Relaxed structures from a DFT study of the (307)[010] symmetric tilt grain boundary in C11b MoSi2

They can include metastable forms and reference structures, such as a clean host or a free molecule. Learned potentials proposed many of the starting structures, and made any amorphous part.

One form of the boundary (34 Mo and 68 Si atoms), relaxed in r2SCAN:
102
Lattice="3.2018 0 0 1.6009 16.2206 0 0 0 26.5527" pbc="T T T"
Si 4.002 13.534 0.046
Si 2.401 11.463 0.243
Mo 4.002 9.418 0.459
Si 2.401 7.373 0.749
Si 0.8 5.306 0.996
Mo 2.401 3.274 1.26
Si 0.8 1.234 1.546
Si 4.002 15.393 1.829
Mo 2.401 13.364 2.095
Si 4.002 11.324 2.318
Si 2.401 9.249 2.523
Mo 0.8 7.21 2.78
Si 2.401 5.192 3.078
Si 0.8 3.107 3.313
Mo 2.401 1.067 3.578
Si 2.401 15.241 3.949
Si 4.002 13.204 4.174
Mo 2.401 11.183 4.332
Si 4.002 9.072 4.558
Si 2.401 7.01 4.956
Mo 0.8 4.956 5.104
Si 2.401 3.027 5.305
Si 0.8 0.859 5.602
Mo 4.002 15.116 6.081
Si 4.002 10.998 6.349
Si 2.401 13.071 6.267
Mo 2.401 9.06 6.499
Si 2.401 1.8 7.29
Si 0.8 4.147 7.422
Mo 2.401 6.14 7.565
Si 0.8 7.998 7.911
Si 2.401 10.722 8.259
Mo 4.002 12.651 8.346
Si 2.401 14.66 8.38
Si 2.401 0.281 9.007
Mo 0.8 2.349 9.241
Si 2.401 4.348 9.384
Si 0.8 6.353 9.626
Mo 2.401 8.557 9.799
Si 4.002 10.629 10.185
Si 2.401 12.732 10.408
Mo 4.002 14.696 10.73
Si 0.8 0.486 11.028
Si 2.401 2.539 11.259
Mo 0.8 4.588 11.476
Si 2.401 6.634 11.703
Si 4.002 8.695 11.912
Mo 2.401 10.737 12.188
Si 4.002 12.789 12.502
Si 2.401 14.844 12.756
Mo 2.401 0.662 13.063
Si 0.8 2.686 13.323
Si 2.401 4.757 13.52
Mo 0.8 6.803 13.736
Si 2.401 8.848 14.025
Si 4.002 10.914 14.273
Mo 2.401 12.947 14.536
Si 4.002 14.987 14.822
Si 0.8 0.827 15.106
Mo 2.401 2.857 15.371
Si 0.8 4.896 15.595
Si 2.401 6.971 15.799
Mo 4.002 9.01 16.057
Si 2.401 11.029 16.354
Si 4.002 13.114 16.589
Mo 2.401 15.154 16.854
Si 2.401 0.98 17.225
Si 0.8 3.017 17.45
Mo 2.401 5.038 17.609
Si 0.8 7.149 17.834
Si 2.401 9.211 18.232
Mo 4.002 11.264 18.38
Si 2.401 13.193 18.581
Si 4.002 15.361 18.878
Mo 0.8 1.105 19.357
Si 2.401 3.149 19.543
Si 0.8 5.223 19.625
Mo 2.401 7.16 19.775
Si 2.401 14.42 20.567
Si 4.002 12.074 20.698
Mo 2.401 10.08 20.841
Si 4.002 8.223 21.187
Si 2.401 5.499 21.536
Mo 0.8 3.569 21.622
Si 2.401 1.561 21.656
Si 2.401 15.939 22.283
Mo 4.002 13.872 22.517
Si 2.401 11.873 22.66
Si 4.002 9.868 22.902
Mo 2.401 7.664 23.075
Si 0.8 5.592 23.462
Si 2.401 3.489 23.685
Mo 0.8 1.525 24.007
Si 4.002 15.734 24.304
Si 2.401 13.682 24.535
Mo 4.002 11.633 24.753
Si 2.401 9.587 24.979
Si 0.8 7.525 25.189
Mo 2.401 5.484 25.464
Si 0.8 3.432 25.778
Si 2.401 1.376 26.032
Mo 2.401 15.558 26.339

One form of the boundary (70 Mo and 140 Si atoms), relaxed in r2SCAN:
210
Lattice="6.4036 0 0 -1.6009 16.2206 0 0 0 27.4532" pbc="T T T"
Mo 0.8 11.784 0.128
Mo 4.002 11.78 0.132
Si -0.802 9.749 0.426
Si 2.402 9.751 0.423
Si 0.8 7.695 0.718
Si 4.002 7.694 0.719
Mo 2.401 5.666 0.989
Mo 5.603 5.668 0.989
Si 0.799 3.647 1.26
Si 4.003 3.647 1.259
Si 2.4 1.565 1.455
Si 5.603 1.566 1.458
Mo -0.8 15.716 1.695
Mo 2.4 15.719 1.692
Si 0.782 13.668 1.965
Si 4.02 13.668 1.965
Si -0.801 11.609 2.202
Si 2.401 11.604 2.197
Mo 0.799 9.575 2.493
Mo 4.003 9.574 2.495
Si 2.401 7.507 2.85
Si 5.603 7.502 2.853
Si 0.8 5.482 3.105
Si 4.002 5.481 3.105
Mo 2.4 3.477 3.286
Mo 5.603 3.477 3.288
Si 0.801 1.476 3.477
Si 4.001 1.469 3.467
Si 0.819 15.595 3.677
Si 3.983 15.595 3.677
Mo 2.401 13.528 4.005
Mo -0.801 13.566 4.071
Si 0.804 11.441 4.294
Si 3.998 11.441 4.295
Si -0.801 9.384 4.55
Si 2.401 9.36 4.568
Mo 0.799 7.344 4.876
Mo 4.003 7.344 4.876
Si 2.4 5.392 5.29
Si 5.604 5.39 5.292
Si 0.801 3.348 5.404
Si 4.001 3.368 5.398
Mo 2.43 1.356 5.481
Mo 5.575 1.356 5.481
Si -0.801 15.708 5.541
Si 2.401 15.538 5.603
Si 1.006 13.211 6.087
Si 3.797 13.211 6.088
Mo -0.801 11.292 6.296
Si 0.751 9.279 6.416
Si 4.052 9.279 6.416
Mo 2.401 11.248 6.35
Mo -0.8 14.11 7.282
Si 0.804 5.93 7.444
Si 4 5.929 7.449
Si 0.879 15.923 7.412
Si 3.924 15.922 7.412
Si 0.801 1.775 7.463
Si 4.003 1.811 7.486
Mo 2.4 3.853 7.531
Mo 5.607 3.853 7.529
Si -0.8 8.168 8.334
Si 2.402 8.181 8.329
Mo 0.803 10.079 8.651
Mo 4 10.08 8.651
Si -0.8 12.129 8.803
Si 2.402 12.086 8.789
Si 0.812 14.188 9.174
Si 3.991 14.187 9.174
Mo 0.801 0.02 9.402
Mo 4.003 0.006 9.4
Si 2.395 2.048 9.518
Si 5.61 2.049 9.519
Si 0.8 4.135 9.592
Si 4.003 4.136 9.59
Mo 2.402 6.171 9.824
Mo 5.603 6.166 9.832
Si 0.803 8.192 10.318
Si 4.001 8.193 10.318
Si -0.8 10.27 10.647
Si 2.402 10.264 10.645
Mo 0.821 12.299 10.884
Mo 3.983 12.298 10.884
Si -0.8 14.327 11.156
Si 2.402 14.339 11.173
Si 2.387 0.2 11.379
Si 5.618 0.199 11.378
Mo 4.002 2.245 11.553
Mo 0.801 2.264 11.565
Si 2.402 4.273 11.759
Si 5.604 4.273 11.759
Si 0.8 6.309 11.982
Si 4.003 6.309 11.981
Mo -0.8 8.336 12.37
Mo 2.402 8.333 12.374
Si 0.802 10.386 12.69
Si 4.001 10.386 12.691
Si -0.8 12.458 12.921
Si 2.402 12.453 12.926
Mo 0.797 14.505 13.181
Mo 4.006 14.505 13.181
Si 0.799 0.334 13.402
Si 4.004 0.328 13.396
Si 2.402 2.414 13.604
Si 5.603 2.412 13.599
Mo 0.801 4.441 13.859
Mo 4.002 4.437 13.855
Si 2.401 6.469 14.15
Si 5.604 6.471 14.153
Si 0.8 8.526 14.445
Si 4.003 8.526 14.445
Mo -0.8 10.552 14.715
Mo 2.402 10.554 14.715
Si 0.8 12.574 14.986
Si 4.004 12.573 14.987
Si -0.801 14.655 15.185
Si 2.403 14.655 15.182
Mo 2.402 0.501 15.418
Mo 5.603 0.504 15.422
Si 0.783 2.553 15.692
Si 4.02 2.552 15.692
Si 2.401 4.617 15.924
Si 5.604 4.611 15.929
Mo 0.8 6.647 16.222
Mo 4.003 6.645 16.22
Si -0.8 8.719 16.579
Si 2.402 8.714 16.576
Si 0.801 10.74 16.832
Si 4.003 10.739 16.832
Mo -0.8 12.744 17.014
Mo 2.403 12.744 17.013
Si 4.002 14.745 17.203
Si 0.801 14.752 17.193
Si 0.819 0.626 17.403
Si 3.984 0.626 17.404
Mo 2.402 2.693 17.731
Mo 5.603 2.655 17.798
Si 0.804 4.779 18.021
Si 3.999 4.779 18.021
Si 5.603 6.836 18.276
Si 2.401 6.861 18.294
Mo 0.8 8.876 18.603
Mo 4.003 8.877 18.602
Si -0.801 10.831 19.019
Si 2.402 10.829 19.017
Si 0.801 12.853 19.125
Si 4.002 12.873 19.131
Mo -0.772 14.865 19.207
Mo 2.373 14.865 19.207
Si 5.603 0.513 19.267
Si 2.401 0.682 19.329
Si 1.006 3.01 19.814
Si 3.797 3.01 19.814
Mo 5.603 4.929 20.023
Mo 2.401 4.972 20.077
Si 0.751 6.942 20.143
Si 4.052 6.941 20.143
Mo 5.603 2.111 21.009
Si 0.879 0.298 21.139
Si 3.923 0.298 21.139
Si 0.803 10.292 21.175
Si 3.999 10.291 21.171
Si 0.8 14.41 21.213
Si 4.002 14.446 21.19
Mo -0.804 12.368 21.256
Mo 2.402 12.368 21.257
Si 2.401 8.039 22.056
Si 5.603 8.053 22.061
Mo 0.802 6.141 22.378
Mo 3.999 6.141 22.378
Si 2.401 4.135 22.515
Si 5.603 4.092 22.529
Si 0.811 2.033 22.901
Si 3.99 2.033 22.901
Mo 0.8 16.214 23.127
Mo 4.002 16.201 23.128
Si -0.808 14.171 23.245
Si 2.407 14.172 23.245
Si 0.799 12.085 23.317
Si 4.002 12.086 23.319
Mo 2.4 10.05 23.551
Mo -0.8 10.055 23.558
Si 0.802 8.028 24.044
Si 4 8.028 24.045
Si 2.401 5.957 24.372
Si 5.603 5.951 24.374
Mo 0.82 3.922 24.61
Mo 3.982 3.922 24.61
Si 2.401 1.881 24.9
Si 5.602 1.894 24.882
Si -0.815 16.022 25.104
Si 2.416 16.021 25.106
Mo 0.8 13.976 25.279
Mo 4.001 13.957 25.291
Si -0.801 11.948 25.486
Si 2.401 11.948 25.485
Si 0.799 9.912 25.707
Si 4.002 9.912 25.708
Mo 2.401 7.887 26.1
Mo 5.603 7.884 26.097
Si 0.801 5.835 26.417
Si 4 5.835 26.417
Si 5.603 3.763 26.647
Si 2.401 3.768 26.653
Mo 0.797 1.716 26.908
Mo 4.005 1.715 26.907
Si 0.798 15.892 27.122
Si 4.004 15.887 27.129
Si -0.8 13.808 27.325
Si 2.401 13.806 27.33

One form of the boundary (34 Mo and 68 Si atoms), relaxed in r2SCAN:
102
Lattice="3.2018 0 0 1.6009 16.2206 0 0 0 26.6079" pbc="T T T"
Si 2.401 13.414 0.031
Si 4.002 11.336 0.275
Mo 2.401 9.275 0.511
Si 0.8 7.236 0.804
Si 2.401 5.174 1.022
Mo 0.8 3.152 1.255
Si 2.401 1.112 1.5
Si 2.401 15.272 1.78
Mo 4.002 13.235 2.074
Si 2.401 11.204 2.332
Si 4.002 9.127 2.566
Mo 2.401 7.075 2.853
Si 0.8 5.054 3.147
Si 2.401 2.988 3.286
Mo 0.8 0.934 3.547
Si 4.002 15.068 3.876
Si 2.401 13.087 4.161
Mo 4.002 11.083 4.343
Si 2.401 8.985 4.596
Si 0.8 6.925 5.021
Mo 2.401 4.794 5.182
Si 0.8 2.839 5.257
Si 2.401 0.604 5.498
Mo 2.401 14.97 6.022
Si 4.002 13.003 6.267
Si 2.401 10.974 6.367
Mo 4.002 9.057 6.539
Si 2.401 2.296 6.956
Si 2.401 4.478 7.668
Mo 0.8 6.295 7.652
Si 2.401 8.152 8.037
Si 4.002 10.777 8.283
Mo 2.401 12.698 8.345
Si 4.002 14.749 8.389
Si 0.8 0.524 8.728
Mo 2.401 2.536 9.331
Si 0.8 4.49 9.525
Si 2.401 6.51 9.736
Mo 4.002 8.678 9.888
Si 2.401 10.751 10.229
Si 4.002 12.851 10.41
Mo 2.401 14.822 10.679
Si 2.401 0.593 10.94
Si 0.8 2.635 11.285
Mo 2.401 4.738 11.557
Si 0.8 6.773 11.794
Si 2.401 8.838 12.001
Mo 4.002 10.866 12.242
Si 2.401 12.927 12.504
Si 4.002 14.976 12.723
Mo 0.8 0.779 13.061
Si 2.401 2.806 13.335
Si 0.8 4.884 13.579
Mo 2.401 6.946 13.815
Si 4.002 8.985 14.108
Si 2.401 11.046 14.326
Mo 4.002 13.068 14.559
Si 2.401 15.109 14.804
Si 2.401 0.949 15.084
Mo 0.8 2.985 15.378
Si 2.401 5.017 15.636
Si 0.8 7.094 15.87
Mo 2.401 9.145 16.157
Si 4.002 11.166 16.451
Si 2.401 13.232 16.59
Mo 4.002 15.287 16.851
Si 0.8 1.153 17.18
Si 2.401 3.133 17.465
Mo 0.8 5.137 17.647
Si 2.401 7.236 17.9
Si 4.002 9.295 18.325
Mo 2.401 11.426 18.486
Si 4.002 13.382 18.561
Si 2.401 15.617 18.802
Mo 2.401 1.25 19.326
Si 0.8 3.217 19.571
Si 2.401 5.247 19.671
Mo 0.8 7.164 19.842
Si 2.401 13.925 20.26
Mo 4.002 9.926 20.956
Si 2.401 11.742 20.972
Si 2.401 8.068 21.341
Mo 2.401 3.523 21.649
Si 0.8 5.443 21.587
Si 0.8 1.472 21.693
Si 4.002 15.696 22.032
Mo 2.401 13.685 22.635
Si 4.002 11.73 22.829
Si 2.401 9.711 23.039
Mo 0.8 7.542 23.192
Si 2.401 5.469 23.533
Si 0.8 3.37 23.714
Mo 2.401 1.399 23.983
Si 2.401 15.627 24.244
Si 4.002 13.585 24.589
Mo 2.401 11.482 24.861
Si 4.002 9.447 25.098
Si 2.401 7.382 25.305
Mo 0.8 5.354 25.546
Si 2.401 3.293 25.808
Si 0.8 1.245 26.027
Mo 4.002 15.442 26.365

One form of the boundary (34 Mo and 68 Si atoms), relaxed in r2SCAN:
102
Lattice="3.2018 0 0 1.6009 16.2206 0 0 0 26.3967" pbc="T T T"
Mo 4.002 9.369 0.019
Si 2.401 7.344 0.296
Si 0.8 5.256 0.583
Mo 2.401 3.243 0.822
Si 0.8 1.172 1.058
Si 4.002 15.346 1.346
Mo 2.401 13.321 1.6
Si 4.002 11.331 1.832
Si 2.401 9.267 2.041
Mo 0.8 7.164 2.415
Si 2.401 5.106 2.645
Si 0.8 2.901 2.898
Mo 2.401 0.981 3.048
Si 2.401 15.242 3.492
Si 4.002 13.239 3.689
Mo 2.401 11.196 3.857
Si 4.002 9.208 4.09
Si 2.401 7.324 4.405
Si 0.8 5.49 4.706
Mo 2.401 3.59 4.786
Si 0.8 1.089 5.016
Mo 4.002 15.16 5.588
Si 2.401 13.153 5.786
Si 4.002 11.066 5.891
Mo 2.401 9.106 6.053
Si 2.401 1.914 6.711
Si 0.8 3.974 6.764
Mo 2.401 6.076 6.763
Si 0.8 7.96 7.395
Si 2.401 10.79 7.797
Mo 4.002 12.693 7.858
Si 2.401 14.722 7.878
Si 2.401 0.322 8.392
Mo 0.8 2.37 8.726
Si 2.401 4.351 8.8
Si 0.8 6.376 9.06
Mo 2.401 8.617 9.303
Si 4.002 10.678 9.695
Si 2.401 12.775 9.909
Mo 4.002 14.726 10.201
Si 0.8 0.507 10.456
Si 2.401 2.563 10.706
Mo 0.8 4.641 10.891
Si 2.401 6.678 11.15
Si 4.002 8.737 11.392
Mo 2.401 10.769 11.701
Si 4.002 12.841 11.99
Si 2.401 14.891 12.212
Mo 2.401 0.708 12.498
Si 0.8 2.72 12.757
Si 2.401 4.786 12.949
Mo 0.8 6.852 13.217
Si 2.401 8.877 13.494
Si 4.002 10.965 13.782
Mo 2.401 12.977 14.02
Si 4.002 15.049 14.256
Si 0.8 0.875 14.544
Mo 2.401 2.899 14.798
Si 0.8 4.89 15.03
Si 2.401 6.954 15.24
Mo 4.002 9.057 15.613
Si 2.401 11.115 15.843
Si 4.002 13.319 16.096
Mo 2.401 15.239 16.247
Si 2.401 0.978 16.691
Si 0.8 2.981 16.887
Mo 2.401 5.024 17.055
Si 0.8 7.013 17.289
Si 2.401 8.897 17.603
Si 4.002 10.73 17.905
Mo 2.401 12.63 17.985
Si 4.002 15.132 18.215
Mo 0.8 1.061 18.786
Si 2.401 3.068 18.984
Si 0.8 5.154 19.089
Mo 2.401 7.114 19.252
Si 2.401 14.306 19.91
Mo 2.401 10.145 19.961
Si 4.002 12.246 19.963
Si 4.002 8.261 20.593
Si 2.401 5.43 20.995
Si 2.401 1.498 21.076
Mo 0.8 3.528 21.057
Si 2.401 15.899 21.591
Mo 4.002 13.85 21.925
Si 2.401 11.869 21.998
Si 4.002 9.845 22.258
Mo 2.401 7.604 22.502
Si 0.8 5.543 22.893
Si 2.401 3.446 23.107
Mo 0.8 1.495 23.399
Si 4.002 15.714 23.654
Si 2.401 13.657 23.904
Mo 4.002 11.58 24.09
Si 2.401 9.543 24.348
Si 0.8 7.483 24.59
Mo 2.401 5.452 24.899
Si 0.8 3.38 25.188
Si 2.401 1.329 25.41
Mo 2.401 15.513 25.697
Si 4.002 13.5 25.956
Si 2.401 11.435 26.148

The cleaved cell (34 Mo and 68 Si atoms, net moment 0.7 μB), relaxed in r2SCAN:
102
Lattice="3.2018 0 0 1.6009 16.2206 0 0 0 39.5527" pbc="T T F"
Si 2.402 2.136 6.785
Si 0.801 4.3 7.198
Mo 2.402 6.273 7.408
Si 4.003 8.308 7.55
Si 2.402 10.492 7.895
Mo 4.003 12.435 8.144
Si 2.402 14.508 8.275
Si 2.402 0.382 8.501
Mo 0.801 2.451 8.939
Si 2.402 4.446 9.152
Si 0.801 6.479 9.356
Mo 2.402 8.554 9.609
Si 4.003 10.605 9.886
Si 2.402 12.65 10.087
Mo 4.003 14.703 10.378
Si 0.801 0.511 10.615
Si 2.402 2.559 10.934
Mo 0.801 4.618 11.225
Si 2.402 6.647 11.441
Si 4.003 8.715 11.668
Mo 2.402 10.75 11.944
Si 4.003 12.802 12.178
Si 2.402 14.865 12.419
Mo 2.402 0.672 12.732
Si 0.801 2.697 13.006
Si 2.402 4.76 13.24
Mo 0.801 6.81 13.491
Si 2.402 8.857 13.756
Si 4.003 10.919 13.978
Mo 2.402 12.961 14.232
Si 4.003 14.996 14.494
Si 0.801 0.828 14.776
Mo 2.402 2.851 15.086
Si 0.801 4.895 15.308
Si 2.402 6.971 15.524
Mo 4.003 9.018 15.794
Si 2.402 11.038 16.056
Si 4.003 13.123 16.277
Mo 2.402 15.161 16.549
Si 2.402 0.978 16.915
Si 0.801 3.01 17.155
Mo 2.402 5.029 17.329
Si 0.801 7.145 17.551
Si 2.402 9.211 17.943
Mo 4.003 11.272 18.089
Si 2.402 13.198 18.273
Si 4.003 15.363 18.568
Mo 0.801 1.095 19.085
Si 2.402 3.145 19.251
Si 0.801 5.216 19.337
Mo 2.402 7.154 19.49
Si 2.402 14.43 20.259
Si 4.003 12.074 20.401
Mo 2.402 10.078 20.543
Si 4.003 8.22 20.894
Si 2.402 5.491 21.243
Mo 0.801 3.562 21.332
Si 2.402 1.558 21.367
Si 2.402 15.925 21.994
Mo 4.003 13.87 22.218
Si 2.402 11.868 22.36
Si 4.003 9.862 22.605
Mo 2.402 7.655 22.78
Si 0.801 5.582 23.167
Si 2.402 3.484 23.393
Mo 0.801 1.516 23.703
Si 4.003 15.729 24.018
Si 2.402 13.676 24.236
Mo 4.003 11.626 24.448
Si 2.402 9.578 24.682
Si 0.801 7.516 24.891
Mo 2.402 5.473 25.166
Si 0.801 3.422 25.494
Si 2.402 1.37 25.751
Mo 2.402 15.558 26.052
Si 4.003 13.52 26.292
Si 2.402 11.45 26.493
Mo 4.003 9.406 26.711
Si 2.402 7.368 26.994
Si 0.801 5.305 27.256
Mo 2.402 3.273 27.523
Si 0.801 1.241 27.847
Si 4.003 15.395 28.09
Mo 2.402 13.341 28.304
Si 4.003 11.301 28.567
Si 2.402 9.232 28.799
Mo 0.801 7.214 29.011
Si 2.402 5.179 29.346
Si 0.801 3.134 29.604
Mo 2.402 1.088 29.907
Si 2.402 15.222 30.163
Si 4.003 13.177 30.371
Mo 2.402 11.142 30.611
Si 4.003 9.02 30.896
Si 2.402 7.029 31.164
Mo 0.801 4.993 31.308
Si 2.402 3.052 31.598
Si 0.801 0.828 31.974
Mo 4.003 15.012 32.1
Si 2.402 13.061 32.356
Si 4.003 10.886 32.64
Mo 2.402 8.902 32.768

The cleaved cell (34 Mo and 68 Si atoms), relaxed in r2SCAN:
102
Lattice="3.2018 0 0 1.6009 16.2206 0 0 0 39.5527" pbc="T T F"
Si 2.4 10.539 6.734
Mo 4 12.474 6.972
Si 2.4 14.491 7.137
Si 2.4 0.455 7.481
Mo 0.799 2.39 7.751
Si 2.4 4.417 7.914
Si 0.799 6.589 8.266
Mo 2.4 8.563 8.47
Si 4.001 10.574 8.652
Si 2.4 12.635 8.911
Mo 4.001 14.727 9.185
Si 0.799 0.538 9.468
Si 2.4 2.572 9.702
Mo 0.799 4.64 9.976
Si 2.4 6.666 10.251
Si 4.001 8.715 10.455
Mo 2.4 10.764 10.756
Si 4.001 12.801 10.989
Si 2.4 14.872 11.236
Mo 2.4 0.693 11.534
Si 0.799 2.723 11.802
Si 2.4 4.786 12.034
Mo 0.799 6.818 12.303
Si 2.4 8.87 12.559
Si 4.001 10.927 12.781
Mo 2.4 12.976 13.037
Si 4.001 15.012 13.304
Si 0.8 0.846 13.58
Mo 2.401 2.868 13.872
Si 0.8 4.912 14.107
Si 2.401 6.983 14.328
Mo 4.002 9.031 14.597
Si 2.401 11.049 14.859
Si 4.002 13.135 15.083
Mo 2.401 15.176 15.348
Si 2.401 0.996 15.717
Si 0.8 3.029 15.952
Mo 2.401 5.044 16.13
Si 0.801 7.159 16.356
Si 2.401 9.224 16.746
Mo 4.002 11.285 16.891
Si 2.401 13.211 17.076
Si 4.003 15.378 17.37
Mo 0.801 1.115 17.871
Si 2.402 3.161 18.049
Si 0.801 5.232 18.139
Mo 2.402 7.17 18.295
Si 2.403 14.435 19.058
Si 4.004 12.083 19.201
Mo 2.403 10.088 19.347
Si 4.003 8.231 19.703
Si 2.403 5.509 20.05
Mo 0.802 3.58 20.133
Si 2.403 1.576 20.161
Si 2.404 15.944 20.778
Mo 4.004 13.88 21.011
Si 2.403 11.878 21.161
Si 4.004 9.873 21.413
Mo 2.403 7.67 21.595
Si 0.802 5.603 21.977
Si 2.404 3.504 22.191
Mo 0.803 1.535 22.497
Si 4.005 15.742 22.797
Si 2.404 13.687 23.024
Mo 4.005 11.634 23.251
Si 2.403 9.592 23.497
Si 0.802 7.534 23.709
Mo 2.404 5.496 23.981
Si 0.803 3.443 24.284
Si 2.405 1.387 24.529
Mo 2.405 15.57 24.823
Si 4.005 13.534 25.077
Si 2.404 11.463 25.294
Mo 4.004 9.415 25.542
Si 2.403 7.384 25.833
Si 0.803 5.32 26.063
Mo 2.405 3.294 26.313
Si 0.805 1.248 26.601
Si 4.006 15.408 26.856
Mo 2.405 13.358 27.091
Si 4.004 11.33 27.373
Si 2.403 9.257 27.626
Mo 0.802 7.223 27.898
Si 2.403 5.193 28.131
Si 0.804 3.103 28.383
Mo 2.405 1.081 28.62
Si 2.407 15.244 28.923
Si 4.007 13.223 29.158
Mo 2.403 11.196 29.419
Si 4.001 9.12 29.73
Si 2.404 7.088 30.036
Mo 0.806 4.987 30.137
Si 2.407 3.031 30.429
Si 0.813 0.838 30.676
Mo 4.01 15.107 30.893
Si 2.413 13.15 31.147
Si 3.999 11.062 31.485
Mo 2.394 9.06 31.707
Mo 2.379 5.832 32.298
Si 2.449 1.726 32.428
Si 0.778 3.884 32.532
Si 0.787 7.592 32.819
